Relaxed structures: Pm-3m Cu3Au(100) on Fm-3m SrO(100)

1 cell of Cu3Au(100) on 1 of SrO(100), with [001] along [011]; the film is strained by −2.3% and −2.3% in the plane and +2.8% along its normal. The learned potential PET-MAD placed the film on the substrate, for up to three pairs of terminations. DFT then relaxed up to 6 Å on each side of the interface, with the rest of the substrate held and the rest of the film rigid, and the same atoms of each slab alone.

The interface (4 Au, 12 Cu, 7 O and 7 Sr atoms), relaxed in r2SCAN+rVV10:
30
Lattice="3.6408 0 0 0 3.6408 0 0 0 44.8" pbc="T T F"
Sr 3.64 0 6.758
O 1.819 1.816 6.829
O 3.639 0.001 9.31
Sr 1.821 1.822 9.308
Sr 0 0 11.89
O 1.82 1.82 11.89
O 0 0 14.464
Sr 1.82 1.82 14.464
Sr 0 0 17.039
O 1.82 1.82 17.039
Sr 1.819 1.818 19.606
O 3.64 3.639 19.608
Sr 3.639 3.637 22.145
O 1.817 1.816 22.151
Cu 1.815 1.813 24.375
Cu 3.634 3.632 24.899
Cu 3.633 1.811 26.598
Au 1.813 3.632 26.602
Cu 1.812 1.811 28.511
Cu 3.633 3.631 28.525
Cu 3.633 1.811 30.424
Au 1.812 3.631 30.424
Cu 1.812 1.811 32.34
Cu 3.633 3.631 32.34
Cu 3.632 1.81 34.242
Au 1.811 3.631 34.233
Cu 1.806 1.81 36.142
Cu 3.629 3.633 36.142
Cu 3.63 1.809 37.924
Au 1.809 3.629 38.066

The strained slab of Pm-3m Cu3Au(100) alone (4 Au and 12 Cu atoms), relaxed in r2SCAN+rVV10:
16
Lattice="3.6408 0 0 0 3.6408 0 0 0 26.88" pbc="T T F"
Cu 1.808 1.807 6.785
Cu 3.628 3.627 6.786
Cu 3.628 1.808 8.634
Au 1.808 3.628 8.649
Cu 1.808 1.808 10.56
Cu 3.629 3.629 10.56
Cu 3.63 1.809 12.46
Au 1.81 3.629 12.46
Cu 1.81 1.809 14.376
Cu 3.63 3.629 14.376
Cu 3.63 1.808 16.278
Au 1.809 3.628 16.269
Cu 1.804 1.808 18.178
Cu 3.627 3.631 18.178
Cu 3.627 1.807 19.96
Au 1.807 3.627 20.102

The interface (4 Au, 12 Cu, 7 O and 7 Sr atoms), relaxed in r2SCAN+rVV10:
30
Lattice="3.6408 0 0 0 3.6408 0 0 0 44.8" pbc="T T F"
Sr 3.64 0 6.677
O 1.819 1.816 6.748
O 3.639 0.001 9.228
Sr 1.821 1.822 9.227
Sr 0 0 11.808
O 1.82 1.82 11.808
O 0 0 14.383
Sr 1.82 1.82 14.383
Sr 0 0 16.957
O 1.82 1.82 16.957
O 0.001 0.001 19.536
Sr 1.821 1.821 19.524
O 1.822 1.823 22
Sr 0.001 0.002 22.099
Au 1.824 1.829 24.642
Cu 0.004 0.009 25.084
Cu 1.824 0.009 26.715
Cu 0.003 1.829 26.715
Cu 0.004 0.009 28.624
Au 1.824 1.829 28.639
Cu 1.824 0.009 30.543
Cu 0.004 1.829 30.543
Cu 0.004 0.009 32.458
Au 1.824 1.829 32.458
Cu 1.822 0.008 34.36
Cu 0.002 1.829 34.361
Cu 0.002 0.008 36.279
Au 1.823 1.829 36.268
Cu 1.822 0.006 38.14
Cu 0.002 1.826 38.139

The strained slab of Pm-3m Cu3Au(100) alone (4 Au and 12 Cu atoms), relaxed in r2SCAN+rVV10:
16
Lattice="3.6408 0 0 0 3.6408 0 0 0 26.88" pbc="T T F"
Au 1.822 1.83 6.777
Cu 0.002 0.01 6.922
Cu 1.822 0.011 8.701
Cu 0.004 1.832 8.701
Cu 0.004 0.011 10.604
Au 1.825 1.832 10.611
Cu 1.825 0.012 12.506
Cu 0.004 1.832 12.506
Cu 0.004 0.012 14.422
Au 1.825 1.832 14.422
Cu 1.822 0.011 16.324
Cu 0.003 1.832 16.325
Cu 0.002 0.011 18.242
Au 1.823 1.832 18.232
Cu 1.822 0.009 20.103
Cu 0.002 1.829 20.103
